Relaxed structures from a DFT study of interstitial H in amorphous In-Ga-Zn oxide (In:Ga:Zn = 5:1:3)

They can include metastable forms and reference structures, such as a clean host or a free molecule. Learned potentials proposed many of the starting structures, and made any amorphous part.

A periodic cell (Ga8HIn40O96Zn24, charge +1), relaxed in r2SCAN:
169
Lattice="12.8931 0 0 0 12.8931 0 0 0 12.8931" pbc="T T T"
In 1.076 10.522 0.025
In 9.771 8.448 0.054
In 5.652 10.305 0.174
In 6.372 6.885 0.344
O 11.545 1.353 0.435
Zn 2.588 5.7 0.426
O 8.847 12.515 0.584
Zn 0.2 4.077 0.748
O 4.225 6.904 0.725
O 4.802 12.149 0.732
O 1.996 12.235 0.81
Zn 8.022 1.396 1.04
O 1.312 2.453 1.016
O 8.241 7.262 1.146
O 0.088 9.144 1.09
O 9.422 2.816 1.193
O 6.945 4.846 1.238
O 5.473 2.295 1.265
In 9.11 4.994 1.333
In 3.371 2.508 1.365
O 0.891 5.765 1.409
O 7.188 10.152 1.573
Zn 0.865 7.611 1.922
O 4.506 9.638 1.862
O 10.527 6.369 2.02
O 9.925 9.379 2.014
In 8.823 11.258 2.237
Ga 4.176 7.857 2.353
In 3.59 11.988 2.373
In 11.002 1.776 2.464
O 12.19 3.651 2.532
Zn 11.772 9.495 2.564
O 7.358 1.137 2.896
O 3.605 1.104 3.018
O 2.519 3.85 2.996
O 2.46 7.876 2.965
Zn 5.516 1.62 3.143
O 5.409 6.656 3.098
In 9.078 7.589 3.142
O 12.844 0.846 3.178
In 12.036 5.681 3.228
O 9.898 12.876 3.234
In 6.586 4.966 3.293
In 0.965 2.591 3.425
In 6.167 9.895 3.386
O 8.616 5.307 3.49
O 12.435 7.797 3.477
H 1.548 4.93 3.912
O 2.264 11.259 3.865
O 5.458 3.417 4.048
O 5.18 11.709 3.993
Ga 8.552 1.429 4.232
O 11.854 10.681 4.164
O 8.101 10.853 4.228
O 10.149 2.41 4.297
Zn 3.736 4.268 4.318
O 7.29 8.204 4.306
O 4.592 8.797 4.342
Zn 2.78 9.465 4.254
O 0.983 5.534 4.465
In 0.421 12.236 4.513
Zn 2.213 7.008 4.727
Ga 5.482 7.252 4.969
O 10.028 8.197 5.015
In 9.402 4.215 5.113
In 10.149 11.906 5.106
O 11.231 5.225 5.176
O 3.817 6.099 5.287
In 12.171 8.727 5.337
Zn 6.67 12.163 5.33
O 7.813 2.867 5.435
O 6.541 5.631 5.463
O 1.473 8.607 5.488
In 3.625 12.166 5.453
O 0.693 2.987 5.613
O 8.366 0.243 5.668
O 1.856 0.281 5.822
In 8.283 9.332 5.829
O 11.837 0.006 6.021
O 3.676 3.514 6.175
In 5.941 3.63 6.157
O 5.181 0.371 6.255
Zn 10.161 6.776 6.413
Zn 2.306 2.098 6.48
In 0.115 5.186 6.474
In 12.026 2.051 6.636
O 3.598 10.384 6.616
O 5.709 7.974 6.756
O 6.716 10.676 6.762
O 9.524 10.806 6.793
Ga 3.547 5.239 6.941
O 12.549 10.13 6.881
O 9.036 5.234 7.002
O 12.039 7.112 6.967
Zn 8.181 1.641 7.068
In 7.16 6.466 7.318
In 1.694 9.602 7.279
Ga 5.197 9.683 7.269
O 10.096 2.177 7.447
O 1.922 5.757 7.537
O 8.674 7.994 7.474
Zn 12.688 12.106 7.682
O 6.362 2.404 7.776
O 5.207 5.144 7.768
Ga 4.966 1.141 7.901
O 12.162 3.979 7.961
Zn 10.905 10.193 7.953
Zn 8.027 11.623 8.001
O 3.191 1.588 8.193
O 0.101 1.238 8.395
In 10.01 4.031 8.555
O 1.409 11.334 8.573
O 8.339 0.538 8.75
Zn 11.657 7.265 8.863
O 2.113 8.436 8.917
O 4.971 9.812 9.137
O 11.309 11.791 9.124
In 10.406 0.772 9.248
In 1.933 0.352 9.277
O 5.635 0.444 9.44
O 6.932 6.817 9.37
O 10.856 8.944 9.39
In 8.771 8.645 9.511
O 8.096 10.582 9.63
O 8.157 3.824 9.654
O 10.341 5.818 9.716
In 2.039 6.379 9.654
In 0.134 3.158 9.818
In 5.378 5.241 9.838
In 7.01 2.025 9.905
O 1.961 4.236 9.981
Zn 5.559 8.191 10.01
Zn 5.348 11.542 9.97
O 10.944 2.675 10.075
In 2.411 10.071 10.12
O 12.861 6.549 10.186
O 4.068 6.797 10.226
O 3.284 11.986 10.376
O 5.191 3.29 10.521
In 8.374 5.684 10.722
Zn 11.593 10.538 10.695
O 1.295 1.627 10.896
In 3.14 2.933 11.062
O 0.405 9.547 11.076
O 9.75 0.534 11.229
O 8.648 7.704 11.328
Ga 11.336 5.639 11.362
In 8.439 11.718 11.402
Ga 0.217 7.794 11.645
O 6.376 11.729 11.64
O 6.477 5.462 11.664
O 12.28 4.089 11.859
O 1.898 7.07 11.926
O 5.694 8.511 11.962
O 10.068 10.407 12.002
O 7.141 1.916 12.081
In 10.354 2.665 12.106
Zn 3.653 7.997 12.058
O 3.031 9.89 12.134
O 9.704 4.814 12.174
O 12.566 11.953 12.166
Zn 3.368 12.353 12.24
O 3.746 1.387 12.296
O 11.461 7.269 12.288
Zn 5.658 0.732 12.676
In 5.895 3.674 12.665
Zn 10.748 12.463 12.72
In 0.649 0.832 12.828
O 3.64 4.143 12.815

A periodic cell (Ga8HIn40O96Zn24, charge +1), relaxed in HSE06:
169
Lattice="12.8931 0 0 0 12.8931 0 0 0 12.8931" pbc="T T T"
In 9.754 8.441 0.036
In 1.035 10.54 0.056
In 5.69 10.3 0.193
In 6.375 6.882 0.305
O 11.553 1.38 0.432
Zn 2.597 5.715 0.408
O 8.864 12.497 0.594
O 4.244 6.898 0.728
O 4.795 12.127 0.725
Zn 0.197 4.089 0.761
O 1.981 12.242 0.813
Zn 8.057 1.393 1.008
O 1.3 2.459 1.011
O 8.23 7.272 1.124
O 0.1 9.151 1.125
O 9.437 2.833 1.16
O 6.938 4.859 1.236
O 5.432 2.33 1.255
In 9.094 4.998 1.327
In 3.342 2.522 1.374
O 0.903 5.774 1.392
O 7.201 10.166 1.59
O 4.552 9.594 1.85
Zn 0.865 7.605 1.946
O 10.503 6.354 2.044
O 9.922 9.368 2.004
In 8.836 11.251 2.246
Ga 4.19 7.839 2.361
In 3.591 12.025 2.371
In 11.001 1.782 2.458
O 12.183 3.667 2.546
Zn 11.761 9.481 2.582
O 7.365 1.171 2.866
O 3.624 1.118 2.997
O 2.499 3.834 3.026
O 2.474 7.871 2.969
Zn 5.526 1.662 3.125
O 5.385 6.633 3.134
In 9.068 7.597 3.128
O 12.835 0.869 3.194
O 9.912 12.868 3.229
In 6.583 4.978 3.291
In 12.008 5.684 3.255
In 6.168 9.887 3.385
In 0.93 2.616 3.45
O 8.6 5.303 3.487
O 12.434 7.784 3.501
O 2.277 11.264 3.842
H 1.531 4.93 3.938
O 5.171 11.695 3.981
O 5.468 3.441 4.059
Ga 8.536 1.444 4.218
O 10.109 2.436 4.244
Zn 2.786 9.467 4.232
O 11.875 10.692 4.174
O 8.095 10.854 4.219
Zn 3.735 4.264 4.327
O 7.308 8.209 4.289
O 4.602 8.796 4.343
O 0.967 5.534 4.482
In 0.437 12.246 4.497
Zn 2.203 7.011 4.729
Ga 5.461 7.242 4.984
O 10.039 8.195 5.005
In 9.385 4.22 5.107
In 10.171 11.937 5.103
O 11.222 5.206 5.186
O 3.799 6.096 5.307
In 12.185 8.735 5.347
Zn 6.685 12.145 5.319
O 7.81 2.874 5.444
O 6.54 5.633 5.481
O 1.487 8.622 5.493
In 3.643 12.143 5.453
O 8.377 0.254 5.643
O 0.683 2.98 5.625
O 1.884 0.269 5.784
In 8.307 9.334 5.806
O 11.861 0.016 6.018
O 3.677 3.507 6.178
In 5.943 3.644 6.168
O 5.194 0.33 6.263
Zn 10.164 6.771 6.399
Zn 2.313 2.078 6.478
In 0.106 5.18 6.488
O 3.613 10.38 6.623
In 12.048 2.043 6.673
O 6.74 10.657 6.742
O 5.71 7.965 6.751
O 9.543 10.811 6.758
Ga 3.536 5.224 6.948
O 12.573 10.121 6.888
O 9.044 5.227 7.005
O 12.04 7.101 6.961
Zn 8.188 1.644 7.056
In 7.167 6.477 7.312
In 1.718 9.607 7.282
Ga 5.221 9.678 7.261
O 10.119 2.168 7.46
O 8.664 8.004 7.468
O 1.915 5.735 7.557
Zn 12.705 12.121 7.688
O 6.356 2.404 7.772
O 5.191 5.127 7.77
Ga 4.987 1.123 7.894
Zn 10.919 10.217 7.939
O 12.165 3.972 7.97
Zn 8.039 11.61 7.989
O 3.214 1.555 8.177
O 0.179 1.258 8.378
In 10.021 4.018 8.556
O 1.418 11.344 8.572
O 8.325 0.543 8.728
Zn 11.668 7.269 8.86
O 2.102 8.457 8.934
O 5.044 9.802 9.115
O 11.314 11.82 9.115
In 1.97 0.351 9.28
In 10.359 0.764 9.265
O 5.642 0.439 9.443
O 6.925 6.774 9.357
O 10.856 8.95 9.361
In 8.787 8.652 9.497
O 8.159 10.589 9.619
O 8.19 3.787 9.671
O 10.348 5.799 9.714
In 2.037 6.38 9.664
In 0.148 3.132 9.806
In 5.37 5.232 9.828
In 6.997 2.02 9.91
O 1.944 4.229 10.009
Zn 5.536 8.17 10.005
Zn 5.34 11.531 9.98
O 10.97 2.641 10.081
In 2.322 10.085 10.148
O 12.865 6.565 10.194
O 4.061 6.772 10.209
O 3.277 11.959 10.376
O 5.177 3.296 10.529
In 8.373 5.67 10.7
Zn 11.555 10.537 10.689
O 1.301 1.614 10.891
In 3.133 2.939 11.084
O 0.364 9.561 11.102
O 9.714 0.517 11.228
O 8.653 7.691 11.292
Ga 11.328 5.653 11.361
In 8.438 11.695 11.412
Ga 0.214 7.799 11.65
O 6.39 11.675 11.639
O 6.484 5.449 11.652
O 12.257 4.101 11.868
O 1.902 7.094 11.915
O 5.676 8.513 11.963
O 10.044 10.377 11.993
O 7.099 1.907 12.086
In 10.402 2.716 12.107
Zn 3.641 8.04 12.101
O 2.962 9.907 12.142
O 9.694 4.838 12.174
O 12.552 11.97 12.194
Zn 3.356 12.325 12.245
O 3.707 1.377 12.305
O 11.456 7.277 12.289
Zn 5.607 0.761 12.706
In 5.887 3.684 12.664
Zn 10.74 12.503 12.717
In 0.654 0.842 12.825
O 3.63 4.14 12.817

A periodic cell (Ga8HIn40O96Zn24, charge -1), relaxed in r2SCAN:
169
Lattice="12.8931 0 0 0 12.8931 0 0 0 12.8931" pbc="T T T"
In 9.78 8.419 0.081
In 5.654 10.231 0.149
O 4.11 3.989 0.225
O 11.434 1.366 0.392
Zn 2.638 5.563 0.433
In 6.337 6.791 0.374
Zn 0.338 4.12 0.619
O 8.819 12.539 0.605
O 4.175 6.849 0.722
O 4.713 11.996 0.659
O 1.951 12.25 0.824
O 1.33 2.433 0.921
O 6.096 1.866 1.073
O 0.066 9.218 1.109
O 7.021 4.798 1.244
O 8.204 7.283 1.161
Zn 7.99 1.332 1.294
O 9.36 2.779 1.341
In 3.371 2.367 1.395
In 9.185 4.962 1.372
O 0.884 5.798 1.506
O 7.185 10.189 1.56
Zn 0.87 7.658 1.816
O 4.523 9.559 1.843
O 10.542 6.422 2.012
O 9.931 9.403 2.031
In 8.82 11.281 2.266
In 11.082 1.831 2.448
O 12.142 3.742 2.418
Ga 4.152 7.803 2.357
In 3.607 11.843 2.353
Zn 11.778 9.544 2.598
O 3.812 0.975 2.889
O 2.668 3.701 2.883
O 2.435 7.855 2.951
Zn 5.627 1.556 3.098
O 5.44 6.64 3.057
In 9.092 7.592 3.14
O 7.386 0.843 3.171
In 12.122 5.75 3.206
O 0.048 1.124 3.288
In 6.622 4.961 3.282
O 9.995 12.855 3.257
In 6.181 9.824 3.367
O 8.644 5.316 3.498
O 12.477 7.857 3.472
In 0.88 3.058 3.599
O 5.475 3.382 3.941
O 2.274 11.201 3.861
O 5.188 11.606 3.975
Zn 3.725 4.332 4.235
O 11.947 10.735 4.181
O 8.098 10.834 4.231
Ga 8.683 1.375 4.316
O 10.236 2.4 4.337
O 7.303 8.177 4.307
O 4.586 8.749 4.32
Zn 2.749 9.377 4.288
In 0.491 12.373 4.446
O 0.914 5.319 4.523
Zn 2.072 6.809 4.582
Ga 5.459 7.218 4.967
O 10.053 8.237 4.995
In 9.429 4.203 5.106
In 10.259 11.869 5.131
O 11.191 5.277 5.151
O 3.809 6.094 5.238
Zn 6.756 12.163 5.228
In 12.222 8.714 5.349
O 7.845 2.84 5.412
O 6.527 5.598 5.437
In 3.683 12.094 5.437
O 1.511 8.478 5.518
O 8.492 0.188 5.751
O 1.952 0.268 5.775
O 0.728 2.961 5.76
In 8.295 9.321 5.827
O 11.919 -0.001 6.047
O 3.715 3.519 6.105
In 5.937 3.586 6.08
O 5.256 0.327 6.185
Zn 10.172 6.77 6.35
Zn 2.383 2.077 6.429
In 0.122 5.209 6.479
O 3.636 10.337 6.623
In 12.042 2.043 6.693
O 5.72 7.942 6.749
O 6.75 10.663 6.759
O 9.574 10.762 6.788
Ga 3.562 5.235 6.906
O 12.595 10.077 6.915
O 9.04 5.247 6.968
O 12.022 7.127 6.97
Zn 8.226 1.64 7.068
In 7.17 6.415 7.319
In 1.743 9.535 7.279
Ga 5.246 9.659 7.278
O 10.11 2.222 7.434
O 1.962 5.792 7.517
O 8.668 7.975 7.451
O 6.368 2.37 7.708
O 5.229 5.122 7.741
Zn 12.73 12.047 7.684
Ga 5.012 1.065 7.845
O 12.158 4.016 8.006
Zn 10.931 10.131 7.96
Zn 8.076 11.638 7.978
O 3.236 1.475 8.093
O 0.007 1.208 8.494
O 1.476 11.353 8.546
In 10.004 4.06 8.554
O 8.415 0.548 8.741
Zn 11.623 7.25 8.855
O 2.192 8.429 8.942
O 5.001 9.799 9.147
O 11.327 11.74 9.102
In 10.504 0.769 9.24
In 1.949 0.401 9.292
O 5.723 0.405 9.379
O 8.026 4.019 9.44
O 6.938 6.868 9.363
O 10.809 8.918 9.412
In 8.716 8.613 9.491
In 2.073 6.319 9.642
O 8.068 10.569 9.613
O 10.335 5.833 9.737
In 7.042 2.087 9.796
O 2.066 4.152 9.81
In 5.441 5.159 9.817
In 0.121 3.21 9.891
Zn 5.502 8.134 10.006
Zn 5.354 11.54 9.96
O 10.829 2.689 10.127
O 0.008 6.569 10.103
In 2.414 10.095 10.113
O 4.095 6.696 10.233
O 3.309 12.01 10.383
O 5.205 3.228 10.541
In 8.377 5.702 10.736
Zn 11.562 10.533 10.697
O 1.335 1.648 10.912
O 0.385 9.568 11.043
O 9.825 0.37 11.185
In 3.122 3.107 11.299
O 8.653 7.716 11.34
Ga 11.304 5.605 11.381
In 8.463 11.676 11.379
Ga 0.218 7.786 11.546
O 6.506 5.434 11.661
O 6.401 11.788 11.651
O 7.715 2.254 11.786
O 12.367 4.168 11.751
O 1.883 7.107 11.918
O 5.668 8.453 11.966
O 10.065 10.386 12.04
In 9.902 2.48 12.07
Zn 3.616 7.978 12.078
O 3.012 9.88 12.121
O 9.694 4.772 12.193
O 11.476 7.265 12.25
O 12.547 11.956 12.157
Zn 3.284 12.416 12.242
O 3.846 1.393 12.34
H 1.896 4.437 12.311
Zn 5.708 0.521 12.637
In 6.139 3.533 12.643
In 0.559 0.865 12.804
Zn 10.737 12.423 12.77
In 1.067 10.536 12.888

A periodic cell (Ga8HIn40O96Zn24, charge -1), relaxed in HSE06:
169
Lattice="12.8931 0 0 0 12.8931 0 0 0 12.8931" pbc="T T T"
In 1.025 10.551 0.022
In 9.755 8.416 0.059
O 4.131 3.963 0.23
In 5.686 10.222 0.171
In 6.345 6.789 0.325
O 11.428 1.388 0.388
Zn 2.62 5.582 0.416
Zn 0.318 4.124 0.633
O 8.83 12.518 0.62
O 4.197 6.832 0.716
O 4.686 11.954 0.653
O 1.925 12.262 0.817
O 1.302 2.431 0.91
O 6.141 1.854 1.039
O 8.192 7.297 1.138
O 0.076 9.224 1.144
O 7.014 4.815 1.24
Zn 8.017 1.319 1.301
O 9.365 2.79 1.315
In 3.321 2.391 1.382
In 9.171 4.958 1.368
O 0.872 5.801 1.511
O 7.192 10.201 1.575
Zn 0.872 7.659 1.849
O 4.569 9.502 1.835
O 10.521 6.398 2.035
O 9.925 9.392 2.02
In 8.826 11.27 2.282
In 11.084 1.842 2.441
O 12.142 3.746 2.444
Ga 4.165 7.774 2.353
In 3.6 11.892 2.354
Zn 11.765 9.533 2.618
O 3.836 1.008 2.833
O 2.643 3.671 2.92
O 2.455 7.84 2.958
Zn 5.642 1.605 3.055
O 5.405 6.616 3.104
In 9.086 7.595 3.125
O 7.387 0.859 3.172
In 12.111 5.75 3.223
O 0.033 1.135 3.304
In 6.62 4.982 3.279
O 10.001 12.837 3.258
In 6.175 9.818 3.368
O 8.628 5.31 3.494
O 12.474 7.848 3.496
In 0.855 3.064 3.632
O 2.278 11.206 3.833
O 5.495 3.404 3.946
O 5.163 11.603 3.954
Zn 3.734 4.321 4.239
O 11.964 10.747 4.192
O 8.062 10.833 4.22
Ga 8.671 1.382 4.318
O 10.194 2.421 4.282
O 7.324 8.18 4.285
O 4.598 8.758 4.339
Zn 2.758 9.38 4.26
In 0.506 12.382 4.434
O 0.895 5.332 4.547
Zn 2.066 6.817 4.603
Ga 5.43 7.21 4.987
O 10.062 8.237 4.984
In 9.42 4.208 5.096
In 10.294 11.903 5.135
O 11.186 5.258 5.156
Zn 6.765 12.152 5.223
O 3.793 6.085 5.257
O 7.851 2.847 5.434
In 12.234 8.719 5.36
In 3.699 12.067 5.441
O 6.525 5.601 5.453
O 1.521 8.504 5.519
O 8.511 0.193 5.742
O 1.988 0.265 5.726
O 0.733 2.955 5.775
In 8.312 9.324 5.801
O 11.95 0.013 6.047
O 3.734 3.51 6.107
In 5.949 3.601 6.09
O 5.266 0.281 6.203
Zn 10.178 6.764 6.328
Zn 2.405 2.062 6.418
In 0.118 5.209 6.494
O 3.649 10.338 6.638
In 12.085 2.037 6.745
O 5.72 7.934 6.749
O 6.772 10.647 6.744
O 9.592 10.765 6.749
Ga 3.56 5.217 6.913
O 12.613 10.067 6.924
O 9.05 5.25 6.965
O 12.022 7.12 6.965
Zn 8.245 1.646 7.063
In 7.179 6.427 7.312
In 1.762 9.542 7.282
Ga 5.269 9.656 7.272
O 10.146 2.214 7.443
O 8.654 7.991 7.445
O 1.964 5.774 7.532
O 6.361 2.366 7.702
O 5.221 5.111 7.747
Zn 12.732 12.053 7.699
Ga 5.026 1.05 7.845
Zn 10.935 10.144 7.946
O 12.177 4.011 8.023
Zn 8.092 11.629 7.966
O 3.249 1.445 8.083
O 0.05 1.199 8.501
In 10.027 4.055 8.548
O 1.476 11.36 8.55
O 8.414 0.557 8.725
Zn 11.63 7.253 8.856
O 2.189 8.455 8.955
O 5.07 9.798 9.131
O 11.312 11.757 9.098
In 1.967 0.405 9.295
In 10.476 0.768 9.254
O 6.929 6.838 9.349
O 5.728 0.411 9.39
O 8.069 3.999 9.423
O 10.801 8.921 9.388
In 8.721 8.622 9.478
In 2.073 6.321 9.643
O 8.113 10.577 9.609
O 10.349 5.819 9.735
In 7.039 2.098 9.783
O 2.067 4.151 9.833
In 5.428 5.164 9.812
In 0.133 3.217 9.918
Zn 5.484 8.124 9.997
Zn 5.335 11.542 9.971
O 10.849 2.67 10.136
O 0.026 6.596 10.102
In 2.327 10.109 10.138
O 4.084 6.686 10.22
O 3.292 11.991 10.382
O 5.205 3.242 10.538
In 8.378 5.687 10.705
Zn 11.521 10.525 10.691
O 1.336 1.641 10.912
O 0.345 9.574 11.067
O 9.792 0.367 11.188
In 3.137 3.107 11.306
O 8.654 7.7 11.304
Ga 11.285 5.61 11.39
In 8.454 11.667 11.385
O 6.519 5.423 11.644
Ga 0.214 7.786 11.554
O 12.369 4.194 11.746
O 6.403 11.767 11.665
O 7.725 2.292 11.751
O 1.88 7.125 11.933
O 5.651 8.462 11.965
O 10.031 10.364 12.028
In 9.887 2.493 12.058
Zn 3.601 8.017 12.12
O 2.94 9.894 12.126
O 9.683 4.783 12.19
O 11.464 7.271 12.247
O 12.522 11.965 12.179
Zn 3.263 12.399 12.244
O 3.827 1.384 12.342
H 1.917 4.419 12.305
In 6.151 3.53 12.64
Zn 5.671 0.503 12.652
In 0.544 0.872 12.791
Zn 10.721 12.45 12.775

A periodic cell (Ga8HIn40O96Zn24, charge -1), relaxed in r2SCAN:
169
Lattice="12.8931 0 0 0 12.8931 0 0 0 12.8931" pbc="T T T"
In 9.727 8.45 0.037
O 3.93 3.983 0.138
In 5.663 10.21 0.135
O 11.462 1.433 0.388
In 6.328 6.783 0.355
O 1.467 2.632 0.489
Zn 0.193 4.148 0.629
O 8.737 12.601 0.561
O 4.727 11.983 0.669
O 4.187 6.801 0.789
O 1.939 12.314 0.785
O 6.008 1.922 1.115
Zn 2.834 5.333 1.055
O 8.206 7.261 1.124
O 0.079 9.178 1.062
O 6.965 4.81 1.215
In 3.356 2.271 1.349
O 9.352 2.789 1.255
In 9.143 4.98 1.343
Zn 7.937 1.381 1.369
O 0.992 5.743 1.438
O 7.21 10.156 1.525
Zn 0.892 7.617 1.761
O 4.551 9.52 1.825
O 10.556 6.391 1.968
O 9.936 9.385 1.99
In 8.836 11.29 2.191
In 3.595 11.817 2.337
O 12.159 3.754 2.412
Ga 4.204 7.778 2.424
In 11.056 1.821 2.464
Zn 11.789 9.545 2.548
O 2.688 3.781 2.76
O 3.738 0.962 2.896
O 2.441 7.816 2.921
O 10.181 12.755 3.026
Zn 5.569 1.546 3.129
O 5.404 6.479 3.119
In 9.082 7.611 3.108
O 7.277 0.648 3.197
O 0.137 1.203 3.205
H 7.857 3.066 3.198
In 12.061 5.763 3.241
In 6.679 4.797 3.301
In 6.194 9.83 3.344
O 12.497 7.836 3.434
O 8.649 5.463 3.517
In 0.894 3.154 3.644
O 2.256 11.183 3.824
O 5.148 11.571 3.949
O 5.397 3.326 4.038
O 11.972 10.727 4.129
Zn 3.711 4.346 4.229
O 8.142 10.873 4.178
Ga 8.366 1.739 4.254
O 10.153 2.401 4.327
O 7.297 8.212 4.276
O 4.582 8.688 4.262
Zn 2.749 9.365 4.272
In 0.46 12.394 4.368
O 0.903 5.305 4.506
Zn 2.036 6.826 4.569
Ga 5.453 7.16 4.96
O 10.057 8.257 4.968
In 10.154 12.035 5.014
In 9.399 4.272 5.092
Zn 6.765 12.248 5.083
O 11.202 5.261 5.163
O 3.746 6.097 5.266
In 12.202 8.776 5.291
In 3.655 12.075 5.42
O 6.516 5.581 5.465
O 1.486 8.489 5.494
O 8.439 0.353 5.605
O 7.82 2.976 5.655
O 1.914 0.245 5.752
O 0.707 2.974 5.766
In 8.307 9.382 5.778
O 11.885 0.029 5.95
O 5.214 0.341 6.139
O 3.611 3.534 6.102
In 5.846 3.618 6.173
Zn 2.35 2.044 6.42
Zn 10.163 6.83 6.352
In 0.097 5.228 6.501
O 3.618 10.306 6.578
In 12.007 2.045 6.657
O 5.7 7.935 6.717
O 6.726 10.687 6.693
O 9.544 10.879 6.712
Ga 3.479 5.242 6.922
O 12.019 7.158 6.939
O 12.557 10.089 6.897
O 9.064 5.311 6.976
Zn 8.224 1.636 7.087
Ga 5.246 9.657 7.237
In 7.175 6.449 7.3
In 1.708 9.535 7.264
O 8.64 8.041 7.422
O 10.114 2.214 7.468
O 1.895 5.745 7.603
Zn 12.685 12.049 7.606
O 5.146 5.115 7.746
Ga 4.972 1.02 7.827
O 6.272 2.358 7.756
Zn 10.859 10.188 7.903
Zn 8.019 11.658 7.935
O 12.151 4.021 8.023
O 3.202 1.467 8.095
O 12.863 1.175 8.428
In 9.99 4.075 8.547
O 1.429 11.321 8.513
O 8.391 0.552 8.732
Zn 11.585 7.309 8.815
O 2.162 8.43 8.924
O 5.017 9.773 9.106
O 11.299 11.764 9.071
In 1.902 0.342 9.228
In 10.502 0.795 9.22
O 6.903 6.845 9.337
O 5.695 0.353 9.353
O 8.028 3.98 9.446
O 10.759 8.97 9.364
In 8.674 8.65 9.469
O 8.038 10.609 9.582
O 10.286 5.869 9.703
In 2.021 6.36 9.721
In 6.99 2.066 9.784
In 5.375 5.149 9.811
In 0.089 3.232 9.906
Zn 5.342 11.495 9.939
O 2.004 4.212 10.048
Zn 5.444 8.113 10.001
O 10.835 2.714 10.146
O 12.817 6.615 10.088
In 2.359 10.068 10.126
O 4.064 6.693 10.228
O 3.277 11.971 10.348
O 5.159 3.214 10.551
In 8.337 5.712 10.7
Zn 11.507 10.582 10.671
O 1.306 1.596 10.82
O 0.329 9.629 11.021
O 9.816 0.41 11.17
In 3.086 2.948 11.258
Ga 11.275 5.658 11.334
O 8.584 7.742 11.308
In 8.44 11.723 11.345
Ga 0.154 7.85 11.529
O 6.465 5.42 11.636
O 6.377 11.767 11.639
O 12.391 4.267 11.737
O 7.61 2.198 11.793
O 1.815 7.166 11.836
In 9.836 2.491 12.046
O 5.59 8.421 11.97
O 10.018 10.423 12.021
O 2.962 9.89 12.146
O 9.665 4.796 12.155
O 11.418 7.31 12.229
Zn 3.541 7.926 12.172
O 12.489 11.988 12.185
Zn 3.314 12.338 12.214
O 3.892 1.328 12.319
In 6.07 3.542 12.62
Zn 5.759 0.512 12.658
In 0.545 0.904 12.763
Zn 10.694 12.499 12.803
In 1.021 10.578 12.885
